Relaxed structures: P-3m1 CaMg2N2(0001) on R-3m LaSb5O12(10-11)

8 cells of CaMg2N2(0001) on 2 of LaSb5O12(10-11), with [11-20] along [01-1-1]; the film is strained by +3.4% and −4.0% in the plane and +0.5% along its normal. The learned potential PET-MAD placed the film on the substrate, for up to three pairs of terminations. DFT then relaxed up to 6 Å on each side of the interface, with the rest of the substrate held and the rest of the film rigid, and the same atoms of each slab alone.

The interface (24 Ca, 8 La, 48 Mg, 48 N, 96 O and 40 Sb atoms), relaxed in r2SCAN+rVV10:
264
Lattice="3.0515 6.1866 0 -10.7449 6.1866 0 0 0 56" pbc="T T F"
O -6.254 8.599 7.394
O -1.379 7.828 7.594
Sb -3.046 6.872 7.806
Sb -3.035 2.374 8.807
Sb -6.695 8.94 9.124
O -2.518 5.581 9.234
O -3.909 7.928 9.25
O -0.196 1.456 9.392
O -6.224 10.933 9.386
O -8.441 9.483 9.761
O 0.075 6.935 9.907
O -6.793 7.066 9.914
O -4.41 3.24 9.953
O -0.033 4.337 10.039
O -6.663 4.441 10.125
Sb 0.634 2.589 10.686
Sb -8.074 5.66 10.764
Sb -1.201 5.703 10.782
La 2.271 5.796 10.795
Sb -3.052 8.855 10.794
La -4.621 5.775 10.949
O -9.282 7.056 11.361
O -2.442 7.106 11.479
O -4.794 8.334 11.627
O -2.466 4.495 11.693
O -0.917 2.006 11.836
O -6.276 10.752 11.911
O 1.427 3.594 12.258
O -6.829 5.94 12.321
O 0.019 5.94 12.328
O -5.371 3.603 12.364
Sb -2.308 2.884 12.887
Sb -6.154 9.082 12.904
O -4.504 5.778 13.473
O 2.394 5.778 13.473
Sb -6.168 4.743 13.753
Sb 0.731 4.743 13.753
O -0.933 3.709 14.033
O -4.78 9.896 14.033
Sb -10.039 6.626 14.636
Sb -3.141 6.626 14.636
O -5.478 3.558 15.174
O 1.42 3.558 15.174
O -6.926 5.886 15.174
O -0.027 5.886 15.174
O -0.657 1.285 15.799
O -2.985 5.029 15.799
O -4.504 7.472 15.799
O -6.832 11.215 15.799
O -3.01 2.417 16.005
O -6.857 8.604 16.005
Sb -4.244 3.795 16.698
La -0.795 3.795 16.698
Sb -6.168 6.888 16.698
Sb 0.731 6.888 16.698
Sb -8.091 9.981 16.698
La -4.642 9.981 16.698
O -5.478 5.172 17.39
O 1.42 5.172 17.39
O -7.831 6.304 17.596
O -0.933 6.304 17.596
O -9.351 8.747 17.596
O -2.452 8.747 17.596
O -1.563 1.703 18.221
O -3.01 4.031 18.221
O -5.41 7.89 18.221
O -6.857 10.218 18.221
Sb -9.195 7.151 18.76
Sb -2.296 7.151 18.76
O -0.657 3.88 19.362
O -4.504 10.067 19.362
Sb -2.321 2.846 19.642
Sb -6.168 9.033 19.642
O -7.831 7.998 19.922
O -0.933 7.998 19.922
Sb -6.192 4.728 20.524
Sb 0.706 4.728 20.524
O -1.631 1.661 21.063
O -3.079 3.989 21.063
O -5.478 7.847 21.063
O -6.926 10.175 21.063
O 0.862 3.131 21.687
O -7.555 5.574 21.687
O -0.657 5.574 21.687
O -2.985 9.318 21.687
O -9.909 6.707 21.894
O -3.01 6.707 21.894
Sb -0.398 1.897 22.586
Sb -2.321 4.991 22.586
La -7.693 8.084 22.586
Sb -4.244 8.084 22.586
La -0.795 8.084 22.586
Sb -6.168 11.177 22.586
O -1.631 3.275 23.278
O -5.478 9.461 23.278
O -3.985 4.407 23.485
O -5.504 6.85 23.485
O 1.395 6.85 23.485
O -7.831 10.594 23.485
O 0.836 2.134 24.109
O -8.461 5.992 24.109
O -1.563 5.992 24.109
O -3.01 8.321 24.109
Sb -5.348 5.253 24.648
Sb 1.55 5.253 24.648
O -7.555 8.17 25.25
O -0.657 8.17 25.25
Sb -9.219 7.135 25.53
Sb -2.321 7.135 25.53
O -3.97 6.102 25.784
O 2.947 6.095 25.808
Sb -2.388 2.925 26.287
Sb -6.131 9.116 26.373
O -3.168 8.257 26.878
O -1.673 5.999 27.043
O 0.816 2.115 27.112
O -8.545 6.05 27.092
O 0.88 7.33 27.205
O -3.87 3.744 27.406
O -7.542 9.988 27.502
O -5.867 5.213 27.612
O -6.047 7.623 27.677
O 0.726 4.789 27.883
O -4.601 9.883 28.129
Sb -5.681 3.324 28.248
La -3.872 6.252 28.414
La -7.7 12.354 28.433
Sb -0.314 6.365 28.457
Sb -7.249 6.271 28.58
Sb -9.088 9.367 28.597
O -1.489 7.856 29.026
Sb -1.642 3.219 29.134
O -8.345 7.724 29.383
O -1.457 5.22 29.661
O -4.929 4.293 29.83
O 1.046 6.941 29.766
Sb -5.606 9.338 29.831
O 0.125 2.628 29.866
O -8.469 5.263 29.877
O -3.707 8.42 29.907
O -8.354 10.553 29.947
O -5.953 6.568 30.129
O -2.654 3.178 30.747
Mg -4.512 2.635 30.753
Mg -2.291 1.353 31.695
Sb -5.414 5.242 31.748
Mg -1.573 4.741 31.762
Mg 1.862 4.819 31.817
Mg -7.241 8.102 31.826
Mg -8.742 5.265 31.872
Mg -3.865 8.175 31.893
Mg 0.37 1.976 31.974
N -5.531 9.324 32.176
N -3.721 6.103 32.434
N -5.308 3.279 32.518
N -10.437 6.112 32.647
N -0.068 5.919 32.652
N -6.971 6.077 32.744
N -8.78 9.089 32.805
N -1.397 2.788 32.947
Ca -3.285 3.773 34.102
Ca -1.737 6.917 34.101
Ca 0.145 3.96 34.198
Ca -7.24 10.194 34.173
Ca -1.363 0.81 34.271
Ca -6.888 3.998 34.269
Ca -8.791 7.126 34.279
Ca -5.347 7.006 34.379
N -1.788 4.942 35.807
N -5.257 4.957 35.839
N -3.723 8.041 35.797
N -0.274 8.02 35.812
N 0.182 1.811 35.93
N 1.692 4.935 35.903
N -7.124 8.012 35.87
N -5.617 11.107 35.86
Mg -1.586 2.89 36.365
Mg -3.508 5.967 36.377
Mg -0.078 5.982 36.403
Mg -8.888 9.096 36.431
Mg -5.466 9.096 36.438
Mg -2.001 9.077 36.368
Mg -7.004 5.986 36.454
Mg -7.362 12.163 36.453
Mg 0.128 1.825 38.115
Mg -5.244 4.918 38.115
Mg -1.795 4.918 38.115
Mg 1.654 4.918 38.115
Mg -7.168 8.011 38.115
Mg -3.719 8.011 38.115
Mg -0.27 8.011 38.115
Mg -5.642 11.104 38.115
N -1.619 2.883 38.674
N -6.992 5.976 38.674
N -3.542 5.976 38.674
N -0.093 5.976 38.674
N -8.915 9.069 38.674
N -5.466 9.069 38.674
N -2.017 9.069 38.674
N -7.389 12.163 38.674
Ca -3.435 3.899 40.302
Ca 0.014 3.899 40.302
Ca -8.808 6.992 40.302
Ca -5.358 6.992 40.302
Ca -1.909 6.992 40.302
Ca 1.54 6.992 40.302
Ca -7.282 10.085 40.302
Ca -3.833 10.085 40.302
N 0.122 1.821 41.93
N -5.251 4.914 41.93
N -1.801 4.914 41.93
N 1.648 4.914 41.93
N -7.174 8.008 41.93
N -3.725 8.008 41.93
N -0.276 8.008 41.93
N -5.648 11.101 41.93
Mg -1.626 2.879 42.49
Mg -6.998 5.972 42.49
Mg -3.549 5.972 42.49
Mg -0.1 5.972 42.49
Mg -8.922 9.065 42.49
Mg -5.473 9.065 42.49
Mg -2.023 9.065 42.49
Mg -7.396 12.159 42.49
Mg 0.1 1.807 44.183
Mg -5.273 4.901 44.183
Mg -1.824 4.901 44.183
Mg 1.625 4.901 44.183
Mg -7.196 7.994 44.183
Mg -3.747 7.994 44.183
Mg -0.298 7.994 44.183
Mg -5.67 11.087 44.183
N -1.648 2.865 44.727
N -7.021 5.959 44.727
N -3.572 5.959 44.727
N -0.123 5.959 44.727
N -8.944 9.052 44.727
N -5.495 9.052 44.727
N -2.046 9.052 44.727
N -7.418 12.145 44.727
Ca -3.509 3.853 46.368
Ca -0.06 3.853 46.368
Ca -8.882 6.946 46.368
Ca -5.432 6.946 46.368
Ca -1.983 6.946 46.368
Ca 1.466 6.946 46.368
Ca -7.356 10.039 46.368
Ca -3.907 10.039 46.368
N 0.031 1.764 47.976
N -5.341 4.858 47.976
N -1.892 4.858 47.976
N 1.557 4.858 47.976
N -7.264 7.951 47.976
N -3.815 7.951 47.976
N -0.366 7.951 47.976
N -5.739 11.044 47.976
Mg -1.732 2.811 48.571
Mg -7.105 5.905 48.571
Mg -3.656 5.905 48.571
Mg -0.206 5.905 48.571
Mg -9.028 8.998 48.571
Mg -5.579 8.998 48.571
Mg -2.13 8.998 48.571
Mg -7.502 12.091 48.571

The strained slab of P-3m1 CaMg2N2(0001) alone (24 Ca, 48 Mg and 48 N atoms), relaxed in r2SCAN+rVV10:
120
Lattice="3.0515 6.1866 0 -10.7449 6.1866 0 0 0 30.24" pbc="T T F"
Mg 0.209 1.852 6.848
Mg -5.163 4.946 6.848
Mg -1.714 4.946 6.848
Mg 1.735 4.946 6.848
Mg -7.087 8.039 6.848
Mg -3.638 8.039 6.848
Mg -0.189 8.039 6.848
Mg -5.561 11.132 6.848
N -5.006 2.898 7.452
N -1.557 2.898 7.452
N -10.379 5.992 7.452
N -6.93 5.992 7.452
N -3.481 5.992 7.452
N -0.032 5.992 7.452
N -8.853 9.085 7.452
N -5.404 9.085 7.452
Ca -3.393 3.9 9.05
Ca 0.056 3.9 9.05
Ca -8.766 6.993 9.05
Ca -5.317 6.993 9.05
Ca -1.868 6.993 9.05
Ca 1.581 6.993 9.05
Ca -7.24 10.087 9.05
Ca -3.791 10.087 9.05
N 0.126 1.8 10.675
N -5.246 4.893 10.675
N -1.797 4.893 10.675
N 1.652 4.893 10.675
N -7.17 7.986 10.675
N -3.721 7.986 10.675
N -0.271 7.986 10.675
N -5.644 11.079 10.675
Mg -1.625 2.855 11.235
Mg -6.997 5.948 11.235
Mg -3.548 5.948 11.235
Mg -0.099 5.948 11.235
Mg -8.921 9.041 11.235
Mg -5.471 9.041 11.235
Mg -2.022 9.041 11.235
Mg -7.395 12.135 11.235
Mg 0.105 1.786 12.932
Mg -5.267 4.879 12.932
Mg -1.818 4.879 12.932
Mg 1.631 4.879 12.932
Mg -7.191 7.972 12.932
Mg -3.742 7.972 12.932
Mg -0.292 7.972 12.932
Mg -5.665 11.066 12.932
N -1.642 2.844 13.492
N -7.014 5.937 13.492
N -3.565 5.937 13.492
N -0.116 5.937 13.492
N -8.938 9.031 13.492
N -5.489 9.031 13.492
N -2.04 9.031 13.492
N -7.412 12.124 13.492
Ca -3.458 3.86 15.119
Ca -0.009 3.86 15.119
Ca -8.83 6.953 15.119
Ca -5.381 6.953 15.119
Ca -1.932 6.953 15.119
Ca 1.517 6.953 15.119
Ca -7.305 10.046 15.119
Ca -3.856 10.046 15.119
N 0.099 1.782 16.747
N -5.274 4.875 16.747
N -1.824 4.875 16.747
N 1.625 4.875 16.747
N -7.197 7.969 16.747
N -3.748 7.969 16.747
N -0.299 7.969 16.747
N -5.671 11.062 16.747
Mg -1.649 2.84 17.307
Mg -7.021 5.933 17.307
Mg -3.572 5.933 17.307
Mg -0.123 5.933 17.307
Mg -8.945 9.027 17.307
Mg -5.495 9.027 17.307
Mg -2.046 9.027 17.307
Mg -7.419 12.12 17.307
Mg 0.077 1.769 19
Mg -5.296 4.862 19
Mg -1.847 4.862 19
Mg 1.602 4.862 19
Mg -7.219 7.955 19
Mg -3.77 7.955 19
Mg -0.321 7.955 19
Mg -5.693 11.049 19
N -1.671 2.827 19.544
N -7.044 5.92 19.544
N -3.595 5.92 19.544
N -0.146 5.92 19.544
N -8.967 9.013 19.544
N -5.518 9.013 19.544
N -2.069 9.013 19.544
N -7.441 12.107 19.544
Ca -3.532 3.814 21.185
Ca -0.083 3.814 21.185
Ca -8.904 6.907 21.185
Ca -5.455 6.907 21.185
Ca -2.006 6.907 21.185
Ca 1.443 6.907 21.185
Ca -7.379 10 21.185
Ca -3.93 10 21.185
N 0.008 1.726 22.793
N -5.364 4.819 22.793
N -1.915 4.819 22.793
N 1.534 4.819 22.793
N -7.287 7.912 22.793
N -3.838 7.912 22.793
N -0.389 7.912 22.793
N -5.762 11.006 22.793
Mg -1.755 2.773 23.388
Mg -7.128 5.866 23.388
Mg -3.678 5.866 23.388
Mg -0.229 5.866 23.388
Mg -9.051 8.959 23.388
Mg -5.602 8.959 23.388
Mg -2.153 8.959 23.388
Mg -7.525 12.052 23.388
